Relaxed structures: Ca3As2P

In Ca3As2P, one Ca atom in 18 (site 2 of 2) was replaced by Li, Sc or La. All runs used one cell of 36 atoms, in which the atoms and the lattice relaxed.

Ca3As2P (P-62m), relaxed in r2SCAN:
{"group": "P-62m", "cell": {"a": 7.777, "c": 5.858}, "sites": [["As", "4h", "1/3", "2/3", 0.2163], ["Ca", "3f", 0, 0.694, 0], ["Ca", "3g", 0, 0.3483, 0.5], ["P", "2e", 0, 0, 0.3062]]}

Li substituting for Ca (site 2 of 2) in Ca3As2P (P-62m), 1 in 18, relaxed in r2SCAN:
36
Lattice="-7.7657 0 -5.8362 3.8845 6.716 -5.8384 3.8845 -6.716 -5.8384" pbc="T T T"
P -0.012 0 -15.723
P -0.008 0 -13.465
Ca -1.183 -2.054 -11.668
Ca 2.401 0 -11.717
Ca -1.183 2.054 -11.668
As 0.01 -4.498 -10.396
As -3.885 -2.247 -10.419
As 3.88 -2.246 -10.424
As -3.885 2.247 -10.419
As 3.88 2.246 -10.424
As 0.01 4.498 -10.396
P 0.003 0 -9.889
Ca -2.521 -4.378 -8.755
Ca 1.353 -2.354 -8.758
Ca -2.714 0 -8.752
Ca 5.05 0 -8.765
Ca 1.353 2.354 -8.758
Ca -2.521 4.378 -8.755
P -0.004 0 -7.633
As 0 -4.479 -7.11
As -3.885 -2.24 -7.084
As 3.884 -2.24 -7.1
As -3.885 2.24 -7.084
As 3.884 2.24 -7.1
As 0 4.479 -7.11
Ca 2.676 -4.69 -5.882
Ca 2.676 4.69 -5.882
Ca -1.202 -2.024 -5.799
Ca -5.382 0 -5.803
Ca 2.361 0 -5.833
Ca -1.202 2.024 -5.799
P 0.001 0 -4.038
Ca 1.357 -2.334 -2.917
Li -2.61 0 -2.928
Ca 1.357 2.334 -2.917
P 0 0 -1.793

Li substituting for Ca (site 2 of 2) in Ca3As2P (P-62m), 1 in 18, relaxed in PBEsol:
36
Lattice="-7.7117 0 -5.7339 3.8566 6.6627 -5.7349 3.8566 -6.6627 -5.7349" pbc="T T T"
P -0.015 0 -15.464
P -0.011 0 -13.205
Ca -1.181 -2.05 -11.46
Ca 2.389 0 -11.511
Ca -1.181 2.05 -11.46
As 0.013 -4.472 -10.176
As -3.859 -2.23 -10.21
As 3.853 -2.225 -10.219
As -3.859 2.23 -10.21
As 3.853 2.225 -10.219
As 0.013 4.472 -10.176
P 0.002 0 -9.736
Ca -2.516 -4.354 -8.599
Ca 1.338 -2.317 -8.605
Ca -2.68 0 -8.597
Ca 5.03 0 -8.611
Ca 1.338 2.317 -8.605
Ca -2.516 4.354 -8.599
P -0.005 0 -7.479
As 0.004 -4.452 -7.02
As -3.856 -2.219 -6.98
As 3.856 -2.222 -7.002
As -3.856 2.219 -6.98
As 3.856 2.222 -7.002
As 0.004 4.452 -7.02
Ca 2.652 -4.646 -5.783
Ca 2.652 4.646 -5.783
Ca -1.197 -2.018 -5.696
Ca -5.338 0 -5.699
Ca 2.352 0 -5.73
Ca -1.197 2.018 -5.696
P -0.004 0 -3.983
Ca 1.342 -2.303 -2.866
Li -2.598 0 -2.876
Ca 1.342 2.303 -2.866
P 0.001 0 -1.74

Sc substituting for Ca (site 2 of 2) in Ca3As2P (P-62m), 1 in 18, relaxed in r2SCAN:
36
Lattice="-7.7189 0 -5.8588 3.8589 6.6762 -5.8581 3.8589 -6.6762 -5.8581" pbc="T T T"
P -0.004 0 -15.778
P -0.015 0 -13.499
Ca -1.185 -2.088 -11.693
Ca 2.376 0 -11.733
Ca -1.185 2.088 -11.693
As -3.868 -2.223 -10.379
As 3.869 -2.206 -10.442
As -3.868 2.223 -10.379
As 3.869 2.206 -10.442
As 0.058 -4.552 -10.319
As 0.058 4.552 -10.319
P 0.006 0 -9.922
Ca -2.526 -4.366 -8.779
Ca 1.382 -2.324 -8.796
Ca -2.681 0 -8.782
Ca 5.026 0 -8.778
Ca 1.382 2.324 -8.796
Ca -2.526 4.366 -8.779
P 0.016 0 -7.646
As 0.058 -4.551 -7.274
As 0.058 4.551 -7.274
As 3.865 -2.224 -7.159
As 3.865 2.224 -7.159
As -3.864 -2.206 -7.149
As -3.864 2.206 -7.149
Ca -1.177 -2.103 -5.897
Ca 2.379 0 -5.857
Ca -1.177 2.103 -5.897
Ca 2.667 -4.608 -5.844
Ca -5.36 0 -5.842
Ca 2.667 4.608 -5.844
P -0.146 0 -4.066
Ca 1.311 -2.334 -2.929
Sc -2.655 0 -2.945
Ca 1.311 2.334 -2.929
P -0.143 0 -1.819

Sc substituting for Ca (site 2 of 2) in Ca3As2P (P-62m), 1 in 18, relaxed in PBEsol:
36
Lattice="-7.6587 0 -5.7631 3.8289 6.6252 -5.7625 3.8289 -6.6252 -5.7625" pbc="T T T"
P -0.002 0 -15.537
P -0.013 0 -13.257
Ca -1.181 -2.084 -11.502
Ca 2.37 0 -11.536
Ca -1.181 2.084 -11.502
As -3.837 -2.207 -10.179
As 3.839 -2.191 -10.236
As -3.837 2.207 -10.179
As 3.839 2.191 -10.236
As 0.059 -4.522 -10.135
As 0.059 4.522 -10.135
P 0.008 0 -9.779
Ca 1.36 -2.298 -8.652
Ca 1.36 2.298 -8.652
Ca -2.508 -4.348 -8.636
Ca -2.642 0 -8.641
Ca 5.003 0 -8.63
Ca -2.508 4.348 -8.636
P 0.018 0 -7.503
As 0.06 -4.521 -7.172
As 0.06 4.521 -7.172
As -3.834 -2.192 -7.07
As 3.834 -2.207 -7.069
As -3.834 2.192 -7.07
As 3.834 2.207 -7.069
Ca -1.172 -2.098 -5.804
Ca -5.312 0 -5.757
Ca 2.369 0 -5.757
Ca -1.172 2.098 -5.804
Ca 2.642 -4.564 -5.746
Ca 2.642 4.564 -5.746
P -0.148 0 -4.022
Ca 1.29 -2.298 -2.882
Sc -2.625 0 -2.898
Ca 1.29 2.298 -2.882
P -0.145 0 -1.772

Sc substituting for Ca (site 2 of 2) in Ca3As2P (P-62m), 1 in 18, relaxed in HSE06:
36
Lattice="-7.7362 0 -5.8497 3.8675 6.6884 -5.8488 3.8675 -6.6884 -5.8488" pbc="T T T"
P -0.003 0 -15.755
P -0.015 0 -13.476
Ca -1.186 -2.089 -11.675
Ca 2.373 0 -11.713
Ca -1.186 2.089 -11.675
As -3.876 -2.226 -10.37
As 3.88 -2.206 -10.437
As -3.876 2.226 -10.37
As 3.88 2.206 -10.437
As 0.062 -4.564 -10.311
As 0.062 4.564 -10.311
P 0.005 0 -9.908
Ca -2.531 -4.378 -8.764
Ca 1.382 -2.326 -8.783
Ca -2.686 0 -8.767
Ca 5.04 0 -8.764
Ca 1.382 2.326 -8.783
Ca -2.531 4.378 -8.764
P 0.016 0 -7.632
As 0.061 -4.563 -7.253
As 0.061 4.563 -7.253
As -3.87 -2.206 -7.125
As 3.874 -2.227 -7.141
As -3.87 2.206 -7.125
As 3.874 2.227 -7.141
Ca -1.175 -2.104 -5.889
Ca 2.379 0 -5.851
Ca -1.175 2.104 -5.889
Ca 2.676 -4.619 -5.835
Ca -5.38 0 -5.832
Ca 2.676 4.619 -5.835
P -0.154 0 -4.061
Ca 1.31 -2.335 -2.925
Sc -2.661 0 -2.94
Ca 1.31 2.335 -2.925
P -0.15 0 -1.816

La substituting for Ca (site 2 of 2) in Ca3As2P (P-62m), 1 in 18, relaxed in r2SCAN:
36
Lattice="-7.7611 0 -5.9149 3.8811 6.7337 -5.9156 3.8811 -6.7337 -5.9156" pbc="T T T"
P 0.011 0 -15.937
P 0.011 0 -13.654
Ca -1.203 -2.065 -11.843
Ca 2.362 0 -11.786
Ca -1.203 2.065 -11.843
As -0.004 -4.476 -10.541
As -3.878 -2.238 -10.51
As 3.877 -2.243 -10.505
As -3.878 2.238 -10.51
As 3.877 2.243 -10.505
As -0.004 4.476 -10.541
P -0.004 0 -10.004
Ca -2.531 -4.385 -8.877
Ca 1.354 -2.342 -8.868
Ca -2.707 0 -8.879
Ca 5.058 0 -8.866
Ca 1.354 2.342 -8.868
Ca -2.531 4.385 -8.877
P -0.001 0 -7.723
As -0.001 -4.487 -7.208
As -3.882 -2.249 -7.244
As 3.878 -2.245 -7.23
As -3.882 2.249 -7.244
As 3.878 2.245 -7.23
As -0.001 4.487 -7.208
Ca -5.379 0 -5.953
Ca 2.7 -4.63 -5.872
Ca -1.187 -2.094 -5.947
Ca 2.411 0 -5.924
Ca -1.187 2.094 -5.947
Ca 2.7 4.63 -5.872
P 0.012 0 -4.1
Ca 1.355 -2.369 -2.958
La -2.725 0 -2.96
Ca 1.355 2.369 -2.958
P 0.008 0 -1.822

La substituting for Ca (site 2 of 2) in Ca3As2P (P-62m), 1 in 18, relaxed in PBEsol:
36
Lattice="-7.7032 0 -5.8128 3.8521 6.6821 -5.8135 3.8521 -6.6821 -5.8135" pbc="T T T"
P 0.011 0 -15.682
P 0.011 0 -13.401
Ca -1.197 -2.056 -11.639
Ca 2.354 0 -11.582
Ca -1.197 2.056 -11.639
As -0.005 -4.441 -10.336
As -3.848 -2.222 -10.301
As 3.848 -2.227 -10.296
As -3.848 2.222 -10.301
As 3.848 2.227 -10.296
As -0.005 4.441 -10.336
P -0.004 0 -9.848
Ca -2.515 -4.367 -8.725
Ca 1.334 -2.315 -8.714
Ca -2.67 0 -8.725
Ca 5.035 0 -8.713
Ca 1.334 2.315 -8.714
Ca -2.515 4.367 -8.725
P 0.001 0 -7.57
As -0.003 -4.453 -7.107
As -3.852 -2.233 -7.147
As 3.849 -2.228 -7.131
As -3.852 2.233 -7.147
As 3.849 2.228 -7.131
As -0.003 4.453 -7.107
Ca -5.329 0 -5.852
Ca 2.675 -4.587 -5.77
Ca -1.183 -2.085 -5.843
Ca 2.402 0 -5.82
Ca -1.183 2.085 -5.843
Ca 2.675 4.587 -5.77
P 0.012 0 -4.048
Ca 1.336 -2.335 -2.907
La -2.687 0 -2.909
Ca 1.336 2.335 -2.907
P 0.007 0 -1.771

La substituting for Ca (site 2 of 2) in Ca3As2P (P-62m), 1 in 18, relaxed in HSE06:
36
Lattice="-7.7773 0 -5.9027 3.8892 6.7452 -5.9034 3.8892 -6.7452 -5.9034" pbc="T T T"
P 0.011 0 -15.905
P 0.01 0 -13.623
Ca -1.203 -2.069 -11.816
Ca 2.367 0 -11.763
Ca -1.203 2.069 -11.816
As 0.002 -4.487 -10.517
As -3.886 -2.242 -10.49
As 3.887 -2.243 -10.486
As -3.886 2.242 -10.49
As 3.887 2.243 -10.486
As 0.002 4.487 -10.517
P -0.004 0 -9.985
Ca -2.538 -4.399 -8.858
Ca 1.356 -2.342 -8.85
Ca -2.709 0 -8.861
Ca 1.356 2.342 -8.85
Ca -2.538 4.399 -8.858
Ca 5.072 0 -8.847
P 0 0 -7.705
As 0.004 -4.498 -7.197
As -3.889 -2.25 -7.227
As 3.887 -2.247 -7.211
As 3.887 2.247 -7.211
As -3.889 2.25 -7.227
As 0.004 4.498 -7.197
Ca 2.705 -4.64 -5.86
Ca -1.189 -2.097 -5.936
Ca -5.392 0 -5.94
Ca 2.412 0 -5.912
Ca -1.189 2.097 -5.936
Ca 2.705 4.64 -5.86
P 0.004 0 -4.093
Ca 1.352 -2.368 -2.952
La -2.728 0 -2.954
Ca 1.352 2.368 -2.952
P 0 0 -1.817
